Relaxed surfaces of GdAl7Nb8O32 (Pm)

Miller indices refer to the conventional cell with roughly a = 12.2 Å, b = 7.6 Å, c = 6.6 Å, beta = 107.8°. A slab's termination, or an adsorbate's site, needn't be the most stable one. Unless it was free, the lattice is the bulk crystal's, which may come from another functional.

A (001) slab (14 Al, 2 Gd, 16 Nb and 64 O atoms, net moment 14 μB), relaxed in r2SCAN with the first 40 atoms held:
96
Lattice="7.5896 0 0 0 12.3373 0 0 0 26.3877" pbc="T T F"
Nb 1.904 4.36 11.619
Nb 5.686 4.36 11.619
Nb 3.795 10.523 11.635
O 3.795 3.809 11.797
O 0 3.872 11.876
O 1.893 10.023 11.905
O 5.697 10.023 11.905
Nb 0 10.648 11.922
Al 3.795 1.85 12
Al 1.884 8.026 11.959
Al 5.706 8.026 11.959
Al 0 1.924 12.053
O 0 8.455 12.141
O 1.892 6.144 12.209
O 5.697 6.144 12.209
O 3.795 8.43 12.167
O 1.897 2.249 12.25
O 5.692 2.249 12.25
O 3.795 12.315 12.254
O 0 0.15 12.449
O 2.036 8.025 13.939
O 5.554 8.025 13.939
O 3.795 1.979 13.976
O 1.978 4.178 13.952
O 5.612 4.178 13.952
O 3.795 10.375 14.009
O 0 10.674 14.041
O 0 2.09 14.062
Al 1.951 2.37 14.221
Al 5.638 2.37 14.221
Al 3.795 8.492 14.198
O 1.93 0.448 14.441
O 5.659 0.448 14.441
O 0 6.286 14.385
O 3.795 6.402 14.378
Gd 0 8.576 14.538
Nb 1.929 5.93 14.563
Nb 5.661 5.93 14.563
Nb 3.795 12.178 14.597
Nb 0 0.095 14.685
O 0 0.506 7.456
O 3.795 0.149 7.721
O 1.789 6.147 7.666
O 5.8 6.147 7.666
O 2.183 9.954 7.748
O 5.407 9.954 7.748
O 0 3.985 7.818
O 3.795 4.002 7.823
O 0 8.399 7.9
O 1.934 2.473 8.009
O 5.656 2.473 8.009
O 3.795 7.948 8.001
Gd 0 10.699 7.966
Al 1.931 4.408 8.053
Al 5.659 4.408 8.053
Al 3.795 10.697 8.072
Nb 1.916 7.877 8.321
Nb 5.673 7.877 8.321
Nb 3.795 1.915 8.367
Nb 0 2.065 8.402
O 1.884 4.499 9.848
O 5.706 4.499 9.848
O 3.795 10.709 9.861
O 1.875 7.868 10.124
O 5.714 7.868 10.124
O 0 10.94 10.134
O 3.795 1.73 10.151
O 0 1.763 10.196
O 1.896 2.533 16.094
O 5.694 2.533 16.094
O 3.795 8.607 16.1
O 1.863 5.99 16.361
O 5.726 5.99 16.361
O 3.795 12.083 16.376
O 0 12.139 16.467
O 0 9.026 16.643
Nb 1.899 2.439 17.889
Nb 5.691 2.439 17.889
Nb 3.795 8.566 17.912
O 3.795 1.934 18.237
Al 1.878 6.056 18.166
Al 5.712 6.056 18.166
Al 3.795 12.215 18.173
O 0 1.889 18.31
Al 0 12.25 18.27
O 1.929 0.35 18.446
O 5.661 0.35 18.446
O 3.795 6.476 18.37
Nb 0 8.689 18.361
O 1.886 4.21 18.472
O 5.704 4.21 18.472
O 0 6.504 18.511
O 1.919 8.068 18.453
O 5.67 8.068 18.453
O 3.795 10.352 18.464
O 0 10.487 18.911
